Relaxed surfaces of CsFe2S3 (Cmcm)

Miller indices refer to the conventional cell with roughly a = 9.5 Å, b = 11.6 Å, c = 5.5 Å. A slab's termination, or an adsorbate's site, needn't be the most stable one. Unless it was free, the lattice is the bulk crystal's, which may come from another functional.

A (110) slab (4 Cs, 8 Fe and 12 S atoms), relaxed in r2SCAN:
24
Lattice="5.5338 0 0 0 7.6378 0 0 0 29.3268" pbc="T T F"
S 4.15 2.365 8.174
Cs 4.15 6.106 8.651
S 1.383 0.414 9.775
Fe 2.768 2.142 9.87
Fe 5.533 2.142 9.87
S 1.383 3.995 10.108
S 4.15 1.963 11.735
Fe 0 3.811 11.97
Fe 2.767 3.811 11.97
S 4.15 5.53 12.148
Cs 1.384 7.552 13.407
S 1.384 3.581 13.677
S 4.15 0.695 15.65
Cs 4.15 4.362 15.92
S 1.384 6.384 17.179
Fe 0 0.465 17.357
Fe 2.767 0.465 17.357
S 1.383 2.313 17.591
S 4.15 0.281 19.219
Fe 0.001 2.134 19.457
Fe 2.766 2.134 19.457
S 4.15 3.862 19.552
Cs 1.383 5.808 20.676
S 1.383 1.911 21.153

A (110) slab with O added as an adsorbate (8 Cs, 16 Fe, 1 O and 24 S atoms), relaxed in r2SCAN with the first 24 atoms held:
49
Lattice="5.5338 7.6378 0 -5.5338 7.6378 0 0 0 29.3268" pbc="T T F"
S -1.384 2.365 6.924
S -1.384 10.003 6.924
Cs -1.384 6.106 7.401
Cs 4.15 6.106 7.401
S -4.15 8.052 8.525
S 1.383 8.052 8.525
Fe -0.001 2.142 8.62
Fe -2.766 9.78 8.62
Fe -0.001 9.78 8.62
Fe 2.768 9.78 8.62
S 1.383 3.995 8.858
S 1.383 11.633 8.858
S -1.383 1.963 10.485
S -1.383 9.601 10.485
Fe 0 3.811 10.72
Fe -2.766 11.449 10.72
Fe 0 11.449 10.72
Fe 2.767 11.449 10.72
S -1.383 5.53 10.898
S -1.383 13.168 10.898
Cs -4.15 7.552 12.157
Cs 1.384 7.552 12.157
S 1.384 3.581 12.427
S 1.384 11.219 12.427
S -1.383 8.325 14.417
S 4.15 8.274 14.409
Cs -1.383 4.359 14.609
Cs -1.383 11.99 14.692
S -4.126 6.353 15.968
S 1.359 6.353 15.969
Fe -0.001 0.415 16.121
Fe -2.769 8.094 16.127
Fe 0.002 8.094 16.127
Fe 2.767 8.054 16.121
S 1.355 2.293 16.346
S 1.411 9.931 16.347
S 4.15 7.847 17.98
S -1.385 7.942 17.985
Fe -0.02 2.055 18.188
S -1.384 3.838 18.243
Fe 2.785 9.692 18.19
Fe -2.781 9.788 18.206
Fe 0.011 9.787 18.208
S -1.385 11.503 18.308
O -1.385 4.677 19.543
Cs -4.12 5.819 19.554
Cs 1.351 5.818 19.556
S 1.336 1.921 19.885
S 1.428 9.557 19.886

A (110) slab with O added as an adsorbate (8 Cs, 16 Fe, 1 O and 24 S atoms), relaxed in r2SCAN with the first 24 atoms held:
49
Lattice="5.5338 7.6378 0 -5.5338 7.6378 0 0 0 29.3268" pbc="T T F"
S -1.384 2.365 6.924
S -1.384 10.003 6.924
Cs -1.384 6.106 7.401
Cs 4.15 6.106 7.401
S -4.15 8.052 8.525
S 1.383 8.052 8.525
Fe -0.001 2.142 8.62
Fe -2.766 9.78 8.62
Fe -0.001 9.78 8.62
Fe 2.768 9.78 8.62
S 1.383 3.995 8.858
S 1.383 11.633 8.858
S -1.383 1.963 10.485
S -1.383 9.601 10.485
Fe 0 3.811 10.72
Fe -2.766 11.449 10.72
Fe 0 11.449 10.72
Fe 2.767 11.449 10.72
S -1.383 5.53 10.898
S -1.383 13.168 10.898
Cs -4.15 7.552 12.157
Cs 1.384 7.552 12.157
S 1.384 3.581 12.427
S 1.384 11.219 12.427
S -1.358 8.306 14.41
S 4.124 8.306 14.41
Cs -1.382 4.373 14.657
Cs -1.385 12.011 14.657
S -4.15 6.386 15.939
S 1.383 6.387 16.027
Fe 0.004 0.473 16.096
Fe -2.772 8.111 16.096
Fe -0.003 8.106 16.148
Fe 2.769 8.106 16.148
S 1.383 2.331 16.247
S 1.383 9.957 16.352
S -1.426 7.968 17.998
S 4.192 7.968 17.998
Fe 0.031 2.186 18.106
Fe -2.798 9.824 18.106
Fe -0.018 9.808 18.212
Fe 2.784 9.808 18.212
S -1.341 3.888 18.253
S -1.427 11.526 18.253
Cs -4.15 5.745 19.428
Cs 1.383 5.89 19.604
S 1.383 2.006 19.885
S 1.383 9.645 19.904
O 1.384 3.209 20.828

A (110) slab (8 Cs, 16 Fe and 24 S atoms), relaxed in r2SCAN with the first 24 atoms held:
48
Lattice="5.5338 7.6378 0 -5.5338 7.6378 0 0 0 29.3268" pbc="T T F"
S -1.384 2.365 6.924
S -1.384 10.003 6.924
Cs -1.384 6.106 7.401
Cs 4.15 6.106 7.401
S -4.15 8.052 8.525
S 1.383 8.052 8.525
Fe -0.001 2.142 8.62
Fe -2.766 9.78 8.62
Fe -0.001 9.78 8.62
Fe 2.768 9.78 8.62
S 1.383 3.995 8.858
S 1.383 11.633 8.858
S -1.383 1.963 10.485
S -1.383 9.601 10.485
Fe 0 3.811 10.72
Fe -2.766 11.449 10.72
Fe 0 11.449 10.72
Fe 2.767 11.449 10.72
S -1.383 5.53 10.898
S -1.383 13.168 10.898
Cs -4.15 7.552 12.157
Cs 1.384 7.552 12.157
S 1.384 3.581 12.427
S 1.384 11.219 12.427
S -1.383 8.308 14.399
S 4.15 8.305 14.401
Cs -1.383 4.338 14.675
Cs -1.383 11.975 14.671
S -4.148 6.355 15.925
S 1.381 6.355 15.926
Fe 0.001 0.434 16.107
Fe -2.767 8.075 16.105
Fe -0.001 8.075 16.106
Fe 2.765 8.072 16.108
S 1.382 2.282 16.341
S 1.384 9.92 16.343
S -1.385 7.886 17.967
S 4.15 7.881 17.968
Fe 0 2.097 18.206
Fe -2.769 9.74 18.205
Fe -0.001 9.739 18.207
Fe 2.765 9.734 18.207
S -1.384 3.825 18.301
S -1.385 11.466 18.303
Cs -4.146 5.774 19.42
Cs 1.377 5.772 19.422
S -4.151 9.516 19.902
S 1.382 9.514 19.903
